Relaxed surfaces of BeZn3S4 (P-43m)

Miller indices refer to the conventional cell with roughly a = 5.2 Å. A slab's termination, or an adsorbate's site, needn't be the most stable one. Unless it was free, the lattice is the bulk crystal's, which may come from another functional.

A (110) slab (3 Be, 12 S and 9 Zn atoms), relaxed in r2SCAN+rVV10 with the first 8 atoms held:
24
Lattice="5.2454 0 0 0 7.4182 0 0 0 23.3192" pbc="T T F"
S 1.236 3.709 10.679
Zn 2.623 1.855 10.786
Zn 2.623 5.564 10.786
S 1.236 0 10.892
Be 0 0 12.64
S 4.009 1.748 12.64
Zn 0 3.709 12.64
S 4.009 5.67 12.64
S 1.275 0 6.888
S 1.044 3.709 7.085
Zn 2.286 1.896 7.491
Zn 2.286 5.522 7.491
Zn 0.053 0 8.852
S 4.027 1.954 8.933
Be 5.244 3.709 8.893
S 4.027 5.464 8.933
S 1.272 0 14.36
Zn 2.66 1.853 14.573
S 1.256 3.709 14.589
Zn 2.66 5.565 14.573
Be 4.922 3.709 15.912
Zn 4.911 0 15.967
S 3.975 1.989 16.475
S 3.975 5.429 16.475

A (100) slab (3 Be, 12 S and 9 Zn atoms), relaxed in r2SCAN+rVV10:
24
Lattice="5.2454 0 0 0 5.2454 0 0 0 29.6763" pbc="T T F"
Zn 2.623 0 8.02
S 4.205 1.373 8.302
S 1.04 3.873 8.302
Be 0 0 9.602
Zn 2.623 2.623 9.551
S 1.259 1.23 10.836
S 3.987 4.016 10.836
Zn 2.623 0 12.241
Zn 0 2.623 12.2
S 4.018 1.242 13.605
S 1.227 4.004 13.605
Be 0 0 14.838
Zn 2.623 2.623 14.838
S 1.242 1.227 16.071
S 4.004 4.018 16.071
Zn 0 2.623 17.436
Zn 2.623 0 17.476
S 4.016 1.259 18.84
S 1.23 3.987 18.84
Be 0 0 20.074
Zn 2.623 2.623 20.125
S 1.373 1.04 21.374
S 3.873 4.205 21.374
Zn 0 2.623 21.657

A (210) slab (5 Be, 20 S and 15 Zn atoms), relaxed in r2SCAN+rVV10 with the first 16 atoms held:
40
Lattice="5.2454 0 0 0 11.7292 0 0 0 26.8421" pbc="T T F"
S 1.236 5.244 11.176
Zn 0 1.173 11.662
Zn 2.623 7.038 11.662
S 1.236 8.831 12.147
S 4.009 3.033 12.282
Be 0 4.692 12.835
Zn 2.623 10.556 12.835
S 4.009 6.35 13.387
S 1.236 0.553 13.522
Zn 2.623 2.346 14.008
Zn 0 8.21 14.008
S 1.236 4.139 14.493
S 4.009 10.071 14.628
Be 0 0 15.18
Zn 2.623 5.865 15.18
S 4.009 1.658 15.733
S 3.784 0.895 7.505
Zn 5.131 11.04 7.977
Be 4.811 2.302 8.597
S 3.899 4.085 8.566
S 1.311 9.704 8.799
Zn 2.523 11.625 9.312
Zn 4.88 5.785 9.663
S 1.195 1.797 9.777
S 3.925 7.772 9.863
Zn 2.628 3.553 10.433
Be 0 9.267 10.479
S 4.004 11.041 11.014
S 1.25 7.604 15.895
Zn 0.02 3.492 16.406
Zn 2.612 9.519 16.377
S 1.079 11.138 16.883
S 3.986 5.381 17.003
Zn 2.274 1.252 17.122
Be 5.172 7.123 17.522
S 4.135 8.883 18.095
S 1.219 2.845 18.289
Zn 2.205 4.818 18.299
Zn 2.52 7.787 18.914
S 0.934 6.424 19.315

A (110) slab (5 Be, 20 S and 15 Zn atoms), relaxed in r2SCAN+rVV10 with the first 16 atoms held:
40
Lattice="5.2454 0 0 0 7.4182 0 0 0 30.7374" pbc="T T F"
Be 0 0 12.64
S 4.009 1.748 12.64
Zn 0 3.709 12.64
S 4.009 5.67 12.64
S 1.236 0 14.388
Zn 2.623 1.855 14.495
Zn 2.623 5.564 14.495
S 1.236 3.709 14.601
Zn 0 0 16.349
S 4.009 1.961 16.349
Be 0 3.709 16.349
S 4.009 5.457 16.349
S 1.236 3.709 18.097
Zn 2.623 1.855 18.204
Zn 2.623 5.564 18.204
S 1.236 0 18.31
S 1.269 0 6.884
S 1.024 3.709 7.083
Zn 2.267 1.9 7.497
Zn 2.267 5.518 7.497
Zn 0.027 0 8.832
S 4.009 1.955 8.938
Be 5.228 3.709 8.891
S 4.009 5.464 8.938
S 1.231 3.709 10.674
Zn 2.614 1.844 10.807
Zn 2.614 5.574 10.807
S 1.21 0 10.875
Be 0 0 20.037
Zn 5.232 3.709 20.029
S 3.993 1.747 20.079
S 3.993 5.672 20.079
S 1.259 0 21.775
Zn 2.639 1.855 22.009
S 1.237 3.709 21.995
Zn 2.639 5.563 22.009
Be 4.91 3.709 23.328
Zn 4.895 0 23.379
S 3.965 1.99 23.901
S 3.965 5.428 23.901
